Relaxed structures from a DFT study of Cu on Al's site at the 1/2⟨110⟩ 60° dislocation in Al (Fm-3m)

They can include metastable forms and reference structures, such as a clean host or a free molecule. Learned potentials proposed many of the starting structures, and made any amorphous part.

The defect in the dipole's cell (Al629Cu), relaxed in PBEsol with the first 429 atoms held:
630
Lattice="43.3893 0 -0.7098 1.2841 27.7781 0.7352 0 0 8.5178" pbc="T T T"
Al 25.912 0.876 -0.267
Al 20.826 1.059 -0.305
Al 22.583 3.271 -0.233
Al 24.313 5.518 -0.17
Al 21.109 7.94 -0.125
Al 22.811 10.21 -0.08
Al 24.48 12.485 -0.044
Al 26.127 14.764 -0.018
Al 29.335 19.42 0.063
Al 27.115 21.808 0.186
Al 3.698 10.674 0.251
Al 32.484 21.824 0.323
Al 28.861 24.051 0.342
Al 23.665 24.211 0.286
Al 25.457 26.413 0.371
Al 30.59 26.328 0.469
Al 34.118 24.101 0.629
Al 2.873 1.386 0.794
Al 4.491 3.717 0.83
Al 37.713 21.954 0.808
Al 39.265 24.295 0.781
Al 44.328 24.488 0.819
Al 41.233 19.77 0.943
Al 42.745 22.14 0.854
Al 8.019 1.49 0.991
Al 23.372 0.953 1.127
Al 18.273 1.177 1.109
Al 13.153 1.408 1.09
Al 9.747 3.768 1.118
Al 6.125 5.994 1.135
Al 36.403 19.545 1.119
Al 25.104 3.194 1.203
Al 20.053 3.373 1.179
Al 14.944 3.61 1.175
Al 21.814 5.596 1.242
Al 16.768 5.804 1.251
Al 11.492 6.012 1.274
Al 23.559 7.853 1.292
Al 18.676 8.045 1.302
Al 13.914 8.303 1.338
Al 9.278 8.399 1.398
Al 20.391 10.314 1.353
Al 15.6 10.571 1.396
Al 22.07 12.585 1.393
Al 17.28 12.84 1.433
Al 23.725 14.857 1.426
Al 31.666 19.453 1.421
Al 10.841 10.766 1.463
Al 12.485 13.056 1.479
Al 18.94 15.113 1.468
Al 14.131 15.335 1.505
Al 9.285 15.421 1.545
Al 25.39 17.122 1.455
Al 20.624 17.385 1.509
Al 15.8 17.611 1.541
Al 27.021 19.411 1.516
Al 2.543 26.828 1.519
Al 4.59 8.361 1.597
Al 6.091 10.733 1.584
Al 7.673 13.087 1.55
Al 4.438 15.35 1.617
Al 1.169 17.57 1.647
Al 6.042 17.709 1.586
Al 10.927 17.733 1.557
Al 22.338 19.655 1.564
Al 2.744 19.945 1.594
Al 17.502 19.881 1.586
Al 12.593 20.028 1.586
Al 7.667 20.05 1.58
Al 29.827 21.796 1.633
Al 24.432 21.901 1.617
Al 19.306 22.127 1.638
Al 4.342 22.299 1.57
Al 14.298 22.302 1.631
Al 9.317 22.37 1.6
Al 5.97 24.639 1.578
Al 7.621 26.969 1.622
Al 2.851 12.971 1.67
Al 26.252 24.1 1.717
Al 21.102 24.333 1.704
Al 16.026 24.549 1.694
Al 10.992 24.67 1.651
Al 12.698 26.944 1.728
Al 28.019 26.343 1.823
Al 22.895 26.523 1.777
Al 17.784 26.762 1.766
Al 31.489 24.067 1.857
Al 35.144 21.873 2.079
Al 36.709 24.197 2.152
Al 41.802 24.394 2.223
Al 5.437 1.463 2.298
Al 43.678 19.864 2.326
Al 40.24 22.048 2.268
Al 7.12 3.751 2.441
Al 42.132 17.473 2.403
Al 38.805 19.665 2.425
Al 20.826 1.059 2.534
Al 15.714 1.298 2.523
Al 10.59 1.477 2.476
Al 25.912 0.876 2.572
Al 22.583 3.271 2.606
Al 17.508 3.488 2.596
Al 12.357 3.721 2.583
Al 24.312 5.518 2.669
Al 19.304 5.694 2.663
Al 14.176 5.92 2.684
Al 8.78 6.023 2.666
Al 21.109 7.94 2.714
Al 16.274 8.166 2.736
Al 34.022 19.457 2.706
Al 11.592 8.408 2.785
Al 22.811 10.21 2.76
Al 17.988 10.436 2.791
Al 13.221 10.698 2.846
Al 24.48 12.485 2.796
Al 19.672 12.708 2.832
Al 26.127 14.764 2.822
Al 27.771 17.053 2.838
Al 6.946 8.365 2.88
Al 8.466 10.761 2.934
Al 14.886 12.964 2.875
Al 10.078 13.096 2.929
Al 21.332 14.981 2.868
Al 16.541 15.235 2.907
Al 11.711 15.399 2.942
Al 23.012 17.25 2.905
Al 18.22 17.507 2.947
Al 29.335 19.42 2.902
Al 5.264 13.044 3.023
Al 6.861 15.402 2.995
Al 3.602 17.651 3.031
Al 8.484 17.739 2.988
Al 13.367 17.689 2.969
Al 24.698 19.518 2.963
Al 19.935 19.776 2.998
Al 5.204 20.01 3.003
Al 15.051 19.967 3.008
Al 10.131 20.057 3.002
Al 27.115 21.808 3.026
Al 1.852 22.226 2.984
Al 6.83 22.35 3.002
Al 11.806 22.353 3.037
Al 3.457 24.572 2.968
Al 8.481 24.676 3.034
Al 5.082 26.911 2.983
Al 3.698 10.674 3.091
Al 2.017 15.271 3.087
Al 21.842 22.017 3.05
Al 16.796 22.224 3.058
Al 23.665 24.211 3.125
Al 18.557 24.448 3.121
Al 13.506 24.626 3.097
Al 10.161 26.978 3.105
Al 32.484 21.824 3.162
Al 28.861 24.051 3.181
Al 25.457 26.413 3.21
Al 20.337 26.644 3.191
Al 15.237 26.868 3.173
Al 30.59 26.328 3.308
Al 34.118 24.101 3.468
Al 2.873 1.386 3.633
Al 37.713 21.954 3.647
Al 39.265 24.295 3.62
Al 4.491 3.717 3.669
Al 42.745 22.14 3.694
Al 44.328 24.488 3.658
Al 8.019 1.49 3.83
Al 41.233 19.77 3.782
Al 18.273 1.177 3.948
Al 13.153 1.408 3.929
Al 23.372 0.953 3.966
Al 25.104 3.194 4.042
Al 20.053 3.373 4.018
Al 14.944 3.61 4.014
Al 9.747 3.768 3.958
Al 6.125 5.994 3.974
Al 36.403 19.545 3.958
Al 21.814 5.596 4.082
Al 16.768 5.804 4.09
Al 11.492 6.012 4.114
Al 23.559 7.853 4.131
Al 18.676 8.045 4.142
Al 13.914 8.303 4.177
Al 9.278 8.399 4.238
Al 20.391 10.314 4.192
Al 15.6 10.571 4.235
Al 22.07 12.585 4.233
Al 10.841 10.766 4.302
Al 17.28 12.84 4.272
Al 12.485 13.056 4.318
Al 23.725 14.857 4.265
Al 18.94 15.113 4.308
Al 14.131 15.335 4.344
Al 25.39 17.122 4.294
Al 20.624 17.385 4.349
Al 31.666 19.453 4.26
Al 4.59 8.361 4.436
Al 6.091 10.733 4.423
Al 7.673 13.087 4.389
Al 9.285 15.421 4.384
Al 15.8 17.611 4.38
Al 6.042 17.709 4.425
Al 10.927 17.733 4.397
Al 27.021 19.411 4.355
Al 22.338 19.655 4.403
Al 2.744 19.945 4.433
Al 17.502 19.881 4.426
Al 12.593 20.028 4.425
Al 7.667 20.05 4.419
Al 4.342 22.299 4.409
Al 9.317 22.37 4.44
Al 5.97 24.639 4.417
Al 2.543 26.828 4.358
Al 2.851 12.971 4.509
Al 4.438 15.35 4.456
Al 1.169 17.57 4.487
Al 29.827 21.796 4.472
Al 24.432 21.901 4.456
Al 19.306 22.127 4.477
Al 14.298 22.302 4.47
Al 21.102 24.333 4.543
Al 16.026 24.549 4.533
Al 10.992 24.67 4.49
Al 7.621 26.969 4.461
Al 26.252 24.1 4.556
Al 22.895 26.523 4.617
Al 17.784 26.762 4.605
Al 12.698 26.944 4.567
Al 31.489 24.067 4.696
Al 28.019 26.343 4.662
Al 35.144 21.873 4.918
Al 36.709 24.197 4.991
Al 5.437 1.463 5.137
Al 40.24 22.048 5.107
Al 41.802 24.394 5.062
Al 42.132 17.473 5.243
Al 43.678 19.864 5.165
Al 10.59 1.477 5.316
Al 7.12 3.751 5.281
Al 38.805 19.665 5.265
Al 25.912 0.876 5.411
Al 20.826 1.059 5.374
Al 15.714 1.298 5.362
Al 22.583 3.271 5.445
Al 17.508 3.488 5.436
Al 12.357 3.721 5.422
Al 24.312 5.518 5.508
Al 19.304 5.694 5.502
Al 14.176 5.92 5.523
Al 8.78 6.023 5.506
Al 34.022 19.457 5.545
Al 21.109 7.94 5.553
Al 16.274 8.166 5.576
Al 11.592 8.408 5.624
Al 22.811 10.21 5.599
Al 17.988 10.436 5.63
Al 24.48 12.485 5.635
Al 6.946 8.365 5.72
Al 13.221 10.698 5.685
Al 19.672 12.708 5.671
Al 14.886 12.964 5.714
Al 26.127 14.764 5.661
Al 21.332 14.981 5.707
Al 16.541 15.235 5.746
Al 27.771 17.053 5.677
Al 23.012 17.25 5.744
Al 29.335 19.42 5.742
Al 8.466 10.761 5.773
Al 10.078 13.096 5.768
Al 6.861 15.402 5.835
Al 11.711 15.399 5.781
Al 18.22 17.507 5.787
Al 8.484 17.739 5.827
Al 13.367 17.689 5.809
Al 24.698 19.518 5.802
Al 19.935 19.776 5.837
Al 5.204 20.01 5.842
Al 15.051 19.967 5.847
Al 10.131 20.057 5.841
Al 1.852 22.226 5.823
Al 6.83 22.35 5.841
Al 3.457 24.572 5.807
Al 5.082 26.911 5.823
Al 3.698 10.674 5.93
Al 5.264 13.044 5.863
Al 2.017 15.271 5.926
Al 3.602 17.651 5.871
Al 27.115 21.808 5.865
Al 21.842 22.017 5.889
Al 16.796 22.224 5.897
Al 11.806 22.353 5.877
Al 13.506 24.626 5.936
Al 8.481 24.676 5.873
Al 10.161 26.978 5.945
Al 32.484 21.824 6.002
Al 28.861 24.051 6.02
Al 23.665 24.211 5.965
Al 18.557 24.448 5.96
Al 25.457 26.413 6.049
Al 20.337 26.644 6.031
Al 15.237 26.868 6.012
Al 30.59 26.328 6.147
Al 34.118 24.101 6.307
Al 2.873 1.386 6.472
Al 4.491 3.717 6.508
Al 37.713 21.954 6.486
Al 42.745 22.14 6.533
Al 39.265 24.295 6.459
Al 44.328 24.488 6.497
Al 41.233 19.77 6.622
Al 8.019 1.49 6.669
Al 23.372 0.953 6.806
Al 18.273 1.177 6.787
Al 13.153 1.408 6.769
Al 9.747 3.768 6.797
Al 6.125 5.994 6.814
Al 36.403 19.545 6.797
Al 25.104 3.194 6.882
Al 20.053 3.373 6.858
Al 14.944 3.61 6.853
Al 21.814 5.596 6.921
Al 16.768 5.804 6.929
Al 11.493 6.012 6.953
Al 23.559 7.853 6.971
Al 18.676 8.045 6.981
Al 13.914 8.303 7.016
Al 20.391 10.314 7.032
Al 9.278 8.399 7.077
Al 15.6 10.571 7.074
Al 10.841 10.766 7.142
Al 22.07 12.585 7.072
Al 17.28 12.84 7.112
Al 23.725 14.857 7.105
Al 18.94 15.113 7.147
Al 25.39 17.122 7.134
Al 31.666 19.453 7.1
Al 7.673 13.087 7.228
Al 12.485 13.056 7.157
Al 14.131 15.335 7.183
Al 9.285 15.421 7.223
Al 20.624 17.385 7.188
Al 15.8 17.611 7.219
Al 10.927 17.733 7.236
Al 27.021 19.411 7.194
Al 22.338 19.655 7.243
Al 4.342 22.299 7.248
Al 2.543 26.828 7.197
Al 4.59 8.361 7.275
Al 6.091 10.733 7.262
Al 2.851 12.971 7.348
Al 4.438 15.35 7.295
Al 1.169 17.57 7.326
Al 6.042 17.709 7.265
Al 2.744 19.945 7.273
Al 17.502 19.881 7.265
Al 12.593 20.028 7.264
Al 7.667 20.05 7.258
Al 29.827 21.796 7.312
Al 24.432 21.901 7.295
Al 19.306 22.127 7.316
Al 14.298 22.302 7.31
Al 9.317 22.37 7.279
Al 5.97 24.639 7.256
Al 10.992 24.67 7.33
Al 7.621 26.969 7.301
Al 26.252 24.1 7.396
Al 21.102 24.333 7.382
Al 16.026 24.549 7.372
Al 17.784 26.762 7.445
Al 12.698 26.944 7.406
Al 31.489 24.067 7.536
Al 28.019 26.343 7.502
Al 22.895 26.523 7.456
Al 35.144 21.873 7.758
Al 36.709 24.197 7.831
Al 40.24 22.048 7.947
Al 41.802 24.394 7.901
Al 5.437 1.463 7.977
Al 43.678 19.864 8.005
Al 7.12 3.751 8.12
Al 42.132 17.473 8.082
Al 38.805 19.665 8.104
Al 15.714 1.298 8.202
Al 10.59 1.477 8.155
Al 17.508 3.488 8.275
Al 12.357 3.721 8.262
Al 19.304 5.694 8.341
Al 8.78 6.023 8.345
Al 14.176 5.92 8.362
Al 16.274 8.166 8.415
Al 34.022 19.457 8.385
Al 11.592 8.408 8.464
Al 17.988 10.436 8.47
Al 13.221 10.698 8.524
Al 19.672 12.708 8.511
Al 21.332 14.981 8.546
Al 27.771 17.053 8.516
Al 6.946 8.365 8.559
Al 8.466 10.761 8.613
Al 14.886 12.964 8.553
Al 10.078 13.096 8.607
Al 16.541 15.235 8.586
Al 11.711 15.399 8.621
Al 23.012 17.25 8.583
Al 18.22 17.507 8.626
Al 13.367 17.689 8.648
Al 24.698 19.518 8.641
Al 3.457 24.572 8.647
Al 5.264 13.044 8.702
Al 6.861 15.402 8.674
Al 3.602 17.651 8.71
Al 8.484 17.739 8.667
Al 19.935 19.776 8.677
Al 5.204 20.01 8.681
Al 15.051 19.967 8.687
Al 10.131 20.057 8.68
Al 21.842 22.017 8.728
Al 1.852 22.226 8.663
Al 16.796 22.224 8.737
Al 6.83 22.35 8.681
Al 11.806 22.353 8.716
Al 8.481 24.676 8.713
Al 5.082 26.911 8.662
Al 2.017 15.271 8.766
Al 18.557 24.448 8.8
Al 13.506 24.626 8.776
Al 10.161 26.978 8.784
Al 20.337 26.644 8.87
Al 15.237 26.868 8.852
Al 42.279 10.451 -0.294
Al 39.007 12.641 -0.262
Al 30.991 0.852 -0.162
Al 27.62 3.149 -0.19
Al 35.868 7.872 -0.172
Al 40.753 8.046 -0.199
Al 37.443 10.247 -0.181
Al 34.178 12.452 -0.162
Al 36.067 0.993 -0.06
Al 32.644 3.183 -0.118
Al 37.666 3.342 -0.073
Al 29.298 5.45 -0.141
Al 34.269 5.521 -0.106
Al 39.242 5.685 -0.11
Al 26.022 7.792 -0.125
Al 30.958 7.77 -0.123
Al 27.687 10.085 -0.096
Al 32.581 10.101 -0.132
Al 29.329 12.396 -0.084
Al 30.941 14.729 -0.087
Al 41.151 1.19 -0.003
Al 42.73 3.524 -0.032
Al 2.206 8.272 0.344
Al 0.894 5.864 0.651
Al 35.737 26.433 0.667
Al 40.843 26.634 0.753
Al 42.991 15.171 1.014
Al 39.718 17.364 1.042
Al 41.418 12.753 1.095
Al 38.169 14.945 1.142
Al 28.45 0.842 1.194
Al 43.187 8.152 1.164
Al 39.867 10.34 1.188
Al 36.591 12.542 1.214
Al 34.915 17.139 1.21
Al 33.53 0.91 1.316
Al 30.133 3.146 1.266
Al 35.156 3.249 1.331
Al 26.808 5.467 1.263
Al 31.784 5.473 1.298
Al 36.751 5.606 1.316
Al 41.752 5.77 1.32
Al 28.49 7.763 1.299
Al 33.423 7.808 1.298
Al 38.307 7.955 1.261
Al 25.246 10.131 1.331
Al 30.135 10.078 1.312
Al 35.015 10.152 1.266
Al 31.754 12.41 1.305
Al 33.352 14.764 1.277
Al 38.604 1.095 1.392
Al 40.192 3.43 1.366
Al 26.902 12.42 1.359
Al 28.535 14.722 1.373
Al 30.147 17.056 1.367
Al 1.296 10.568 1.762
Al 33.173 26.356 2.002
Al 1.899 3.62 2.146
Al 38.294 26.533 2.141
Al 0.314 1.289 2.158
Al 3.461 5.945 2.214
Al 43.389 26.733 2.198
Al 43.829 12.868 2.449
Al 42.281 10.451 2.548
Al 40.579 15.059 2.495
Al 37.314 17.246 2.538
Al 27.62 3.15 2.649
Al 40.757 8.046 2.649
Al 37.442 10.246 2.649
Al 39.007 12.642 2.578
Al 35.76 14.842 2.632
Al 30.991 0.852 2.677
Al 32.643 3.183 2.722
Al 29.298 5.45 2.701
Al 34.268 5.52 2.725
Al 39.242 5.685 2.741
Al 26.021 7.792 2.714
Al 30.959 7.771 2.725
Al 35.867 7.871 2.741
Al 27.688 10.085 2.742
Al 32.58 10.102 2.721
Al 34.177 12.454 2.687
Al 32.523 17.081 2.716
Al 36.067 0.994 2.782
Al 41.151 1.19 2.835
Al 37.665 3.344 2.775
Al 42.73 3.524 2.807
Al 29.329 12.396 2.756
Al 30.942 14.729 2.75
Al 2.206 8.272 3.183
Al 0.893 5.865 3.489
Al 35.737 26.433 3.506
Al 40.842 26.634 3.592
Al 41.418 12.753 3.935
Al 42.99 15.17 3.854
Al 39.718 17.363 3.883
Al 28.452 0.843 4.034
Al 43.191 8.152 4.004
Al 39.858 10.337 4.029
Al 38.169 14.944 3.981
Al 30.135 3.148 4.105
Al 26.806 5.466 4.102
Al 31.797 5.477 4.14
Al 28.486 7.762 4.139
Al 38.286 7.951 4.121
Al 35.022 10.127 4.128
Al 31.752 12.415 4.144
Al 36.592 12.532 4.056
Al 33.351 14.769 4.117
Al 34.915 17.142 4.05
Al 33.533 0.911 4.156
Al 38.604 1.091 4.231
Al 35.157 3.263 4.173
Al 40.193 3.426 4.205
Al 36.742 5.636 4.179
Al 41.756 5.771 4.159
Al 33.456 7.811 4.162
Al 25.245 10.131 4.171
Al 30.13 10.078 4.152
Al 26.902 12.419 4.198
Al 28.536 14.722 4.211
Al 30.147 17.057 4.206
Al 1.298 10.569 4.602
Al 33.175 26.358 4.841
Al 0.312 1.289 4.998
Al 1.898 3.621 4.985
Al 38.293 26.53 4.98
Al 43.389 26.733 5.037
Al 3.462 5.945 5.053
Al 43.829 12.868 5.288
Al 40.577 15.056 5.334
Al 42.279 10.451 5.386
Al 39.004 12.636 5.417
Al 37.314 17.246 5.378
Al 30.995 0.856 5.516
Al 27.619 3.15 5.488
Al 29.298 5.45 5.539
Cu 35.882 7.868 5.537
Al 40.753 8.047 5.484
Al 37.419 10.208 5.493
Al 34.179 12.452 5.522
Al 35.761 14.842 5.471
Al 36.066 0.995 5.62
Al 32.651 3.192 5.561
Al 37.664 3.345 5.609
Al 42.729 3.525 5.646
Al 34.302 5.561 5.569
Al 39.259 5.675 5.575
Al 26.02 7.792 5.554
Al 30.96 7.77 5.56
Al 27.687 10.085 5.583
Al 32.565 10.113 5.554
Al 29.329 12.395 5.595
Al 30.942 14.729 5.59
Al 32.522 17.084 5.556
Al 41.151 1.19 5.675
Al 2.208 8.271 6.022
Al 0.893 5.865 6.328
Al 35.737 26.432 6.344
Al 40.844 26.632 6.431
Al 42.99 15.17 6.692
Al 39.717 17.363 6.721
Al 43.191 8.153 6.842
Al 41.417 12.752 6.774
Al 38.168 14.944 6.82
Al 28.452 0.843 6.872
Al 30.134 3.148 6.944
Al 26.806 5.466 6.941
Al 38.275 7.952 6.916
Al 35.026 10.119 6.919
Al 39.854 10.336 6.863
Al 36.592 12.53 6.89
Al 34.915 17.143 6.889
Al 33.532 0.911 6.995
Al 35.156 3.26 7.007
Al 40.193 3.426 7.044
Al 31.795 5.476 6.974
Al 36.743 5.628 6.971
Al 41.756 5.771 6.998
Al 28.486 7.762 6.977
Al 33.45 7.811 6.954
Al 25.246 10.131 7.01
Al 30.13 10.078 6.991
Al 26.902 12.419 7.037
Al 31.753 12.415 6.983
Al 33.351 14.769 6.955
Al 30.147 17.056 7.046
Al 38.605 1.091 7.069
Al 28.536 14.722 7.051
Al 1.298 10.57 7.441
Al 33.173 26.358 7.679
Al 0.312 1.289 7.837
Al 1.898 3.621 7.824
Al 38.294 26.53 7.819
Al 3.463 5.944 7.893
Al 43.388 26.732 7.876
Al 43.828 12.868 8.128
Al 40.579 15.058 8.173
Al 37.314 17.246 8.216
Al 35.761 14.842 8.308
Al 32.523 17.082 8.396

The defect in the perfect supercell (Al242Cu), relaxed in PBEsol with the first 39 atoms held:
243
Lattice="22.1298 0 1.4196 12.2943 20.8642 1.4196 0 0 8.5178" pbc="T T T"
Al 7.377 6.955 1.42
Al 9.016 9.273 1.42
Al 8.196 4.637 2.839
Al 9.836 6.955 2.839
Al 6.557 9.273 2.839
Al 11.475 9.273 2.839
Al 26.228 9.273 2.839
Al 18.032 11.591 2.839
Al 22.949 11.591 2.839
Al 19.671 13.91 2.839
Al 21.31 16.228 2.839
Al 7.377 6.955 4.259
Al 9.016 9.273 4.259
Al 20.491 11.591 4.259
Al 22.13 13.91 4.259
Al 8.196 4.637 5.679
Al 9.836 6.955 5.679
Al 6.557 9.273 5.679
Al 11.475 9.273 5.679
Al 26.228 9.273 5.679
Al 18.032 11.591 5.679
Al 22.949 11.591 5.679
Al 19.671 13.91 5.679
Al 21.31 16.228 5.679
Al 7.377 6.955 7.098
Al 9.016 9.273 7.098
Al 20.491 11.591 7.098
Al 22.13 13.91 7.098
Al 8.196 4.637 8.518
Al 9.836 6.955 8.518
Al 6.557 9.273 8.518
Al 11.475 9.273 8.518
Al 26.228 9.273 8.518
Al 18.032 11.591 8.518
Al 22.949 11.591 8.518
Al 19.671 13.91 8.518
Al 21.31 16.228 8.518
Al 20.491 11.591 9.937
Al 22.13 13.91 9.937
Al 2.445 0.002 1.415
Al 7.374 0.001 1.42
Al 4.094 2.318 1.418
Al 9.015 2.318 1.42
Al 13.936 2.314 1.419
Al 18.868 2.275 1.399
Al 5.736 4.636 1.42
Al 10.657 4.633 1.419
Al 15.575 4.634 1.42
Al 12.296 6.952 1.419
Al 17.215 6.95 1.419
Al 13.934 9.273 1.42
Al 10.654 11.592 1.42
Al 15.574 11.592 1.42
Al 12.292 13.915 1.419
Al 13.931 16.231 1.42
Al 4.908 0.003 2.839
Al 9.838 0 2.84
Al 19.671 0 2.801
Al 1.637 2.318 2.84
Al 6.555 2.318 2.839
Al 11.476 2.314 2.84
Al 16.405 2.309 2.833
Al 21.311 2.32 2.845
Al 3.275 4.635 2.84
Al 13.117 4.633 2.84
Al 18.036 4.622 2.836
Al 22.948 4.633 2.839
Al 19.672 6.95 2.838
Al 4.916 6.955 2.839
Al 14.755 6.953 2.841
Al 24.587 6.953 2.839
Al 16.394 9.27 2.841
Al 21.313 9.269 2.84
Al 8.194 11.594 2.84
Al 13.113 11.594 2.84
Al 27.866 11.593 2.838
Al 9.835 13.915 2.838
Al 14.751 13.912 2.84
Al 24.592 13.91 2.839
Al 29.508 13.915 2.839
Al 11.471 16.243 2.835
Al 16.389 16.232 2.839
Al 26.232 16.232 2.839
Al 31.147 16.244 2.837
Al 18.029 18.549 2.84
Al 22.95 18.546 2.839
Al 13.102 18.555 2.834
Al 27.882 18.553 2.836
Al 32.768 18.59 2.817
Al 24.594 20.861 2.838
Al 29.552 20.862 2.815
Al 2.443 0.003 4.264
Al 7.375 0.001 4.258
Al 22.113 0.004 4.259
Al 4.093 2.318 4.261
Al 9.016 2.318 4.259
Al 13.941 2.316 4.259
Al 18.859 2.303 4.26
Al 5.735 4.636 4.259
Al 10.655 4.636 4.26
Al 15.576 4.628 4.259
Al 20.489 4.633 4.26
Al 17.215 6.946 4.259
Al 12.295 6.954 4.26
Al 22.13 6.951 4.259
Al 13.935 9.272 4.259
Al 18.851 9.27 4.259
Al 23.772 9.272 4.258
Al 10.656 11.594 4.259
Al 15.572 11.592 4.259
Al 25.409 11.591 4.259
Al 12.291 13.918 4.258
Al 17.212 13.91 4.258
Al 27.049 13.912 4.258
Al 13.931 16.236 4.259
Al 18.852 16.229 4.258
Al 23.771 16.229 4.259
Al 28.688 16.232 4.257
Al 15.565 18.549 4.259
Al 20.49 18.547 4.259
Al 25.413 18.546 4.257
Al 30.324 18.545 4.262
Al 27.063 20.862 4.254
Al 4.913 0.004 5.68
Al 9.838 0 5.678
Al 19.672 0 5.716
Al 1.624 2.312 5.681
Al 6.557 2.319 5.679
Al 11.477 2.315 5.678
Al 16.404 2.309 5.683
Al 21.312 2.319 5.675
Al 3.274 4.632 5.679
Al 13.117 4.632 5.679
Al 18.036 4.621 5.683
Al 22.948 4.632 5.68
Al 19.672 6.949 5.68
Al 4.915 6.954 5.679
Al 14.756 6.952 5.678
Al 24.588 6.953 5.679
Al 16.394 9.27 5.678
Al 21.312 9.27 5.678
Al 8.194 11.595 5.678
Al 13.113 11.594 5.677
Al 27.865 11.592 5.679
Al 9.834 13.914 5.68
Al 14.752 13.912 5.677
Al 24.59 13.909 5.678
Al 29.506 13.913 5.678
Al 11.471 16.242 5.682
Al 16.39 16.231 5.678
Al 26.231 16.23 5.678
Al 31.147 16.231 5.678
Al 22.952 18.547 5.679
Al 27.87 18.546 5.678
Al 13.102 18.555 5.684
Al 18.03 18.551 5.678
Al 32.778 18.561 5.678
Al 24.598 20.862 5.679
Al 29.524 20.86 5.678
Al 2.443 0.003 7.098
Al 7.376 0 7.098
Al 22.085 0.002 7.122
Al 4.093 2.317 7.098
Al 9.016 2.319 7.098
Al 13.937 2.314 7.098
Al 18.869 2.274 7.12
Al 5.737 4.636 7.099
Al 10.656 4.633 7.098
Al 15.575 4.633 7.098
Al 20.49 4.62 7.101
Al 17.215 6.949 7.099
Al 22.129 6.95 7.099
Al 12.296 6.953 7.099
Al 13.933 9.272 7.098
Al 18.853 9.271 7.098
Al 23.77 9.271 7.099
Al 10.653 11.592 7.099
Al 15.573 11.592 7.098
Al 25.409 11.592 7.099
Al 12.292 13.914 7.099
Al 17.211 13.912 7.099
Al 27.049 13.911 7.098
Al 13.932 16.23 7.098
Al 18.85 16.232 7.099
Al 23.771 16.229 7.098
Al 28.688 16.231 7.098
Al 20.491 18.547 7.098
Al 25.413 18.547 7.099
Al 30.325 18.544 7.093
Al 15.57 18.55 7.098
Al 27.062 20.862 7.103
Al 4.912 0.002 8.518
Al 9.836 0 8.518
Cu 19.671 0 8.518
Al 1.625 2.311 8.517
Al 6.556 2.32 8.518
Al 11.477 2.315 8.518
Al 16.388 2.318 8.518
Al 21.282 2.275 8.519
Al 3.275 4.632 8.518
Al 13.118 4.633 8.517
Al 18.037 4.621 8.518
Al 22.942 4.624 8.518
Al 19.673 6.949 8.518
Al 24.585 6.95 8.519
Al 4.915 6.955 8.518
Al 14.755 6.952 8.518
Al 16.393 9.271 8.518
Al 21.312 9.27 8.518
Al 8.195 11.593 8.518
Al 13.114 11.593 8.518
Al 27.867 11.594 8.518
Al 9.834 13.915 8.518
Al 14.752 13.912 8.518
Al 24.591 13.91 8.518
Al 29.508 13.915 8.517
Al 11.47 16.243 8.518
Al 16.389 16.232 8.518
Al 26.232 16.232 8.517
Al 31.147 16.244 8.519
Al 13.119 18.546 8.517
Al 22.95 18.545 8.518
Al 18.029 18.55 8.518
Al 27.881 18.553 8.519
Al 32.769 18.589 8.538
Al 24.594 20.862 8.518
Al 29.55 20.862 8.54
Al 22.086 0.002 9.915
Al 20.489 4.62 9.936
Al 22.129 6.949 9.938
Al 18.854 9.272 9.937
Al 23.77 9.271 9.937
Al 25.409 11.592 9.937
Al 17.211 13.911 9.937
Al 27.051 13.915 9.937
Al 18.851 16.232 9.937
Al 23.769 16.229 9.937
Al 28.694 16.241 9.937
Al 20.49 18.546 9.937
Al 25.413 18.547 9.937
Al 15.57 18.55 9.937
Al 30.354 18.589 9.936
Al 27.064 20.862 9.937
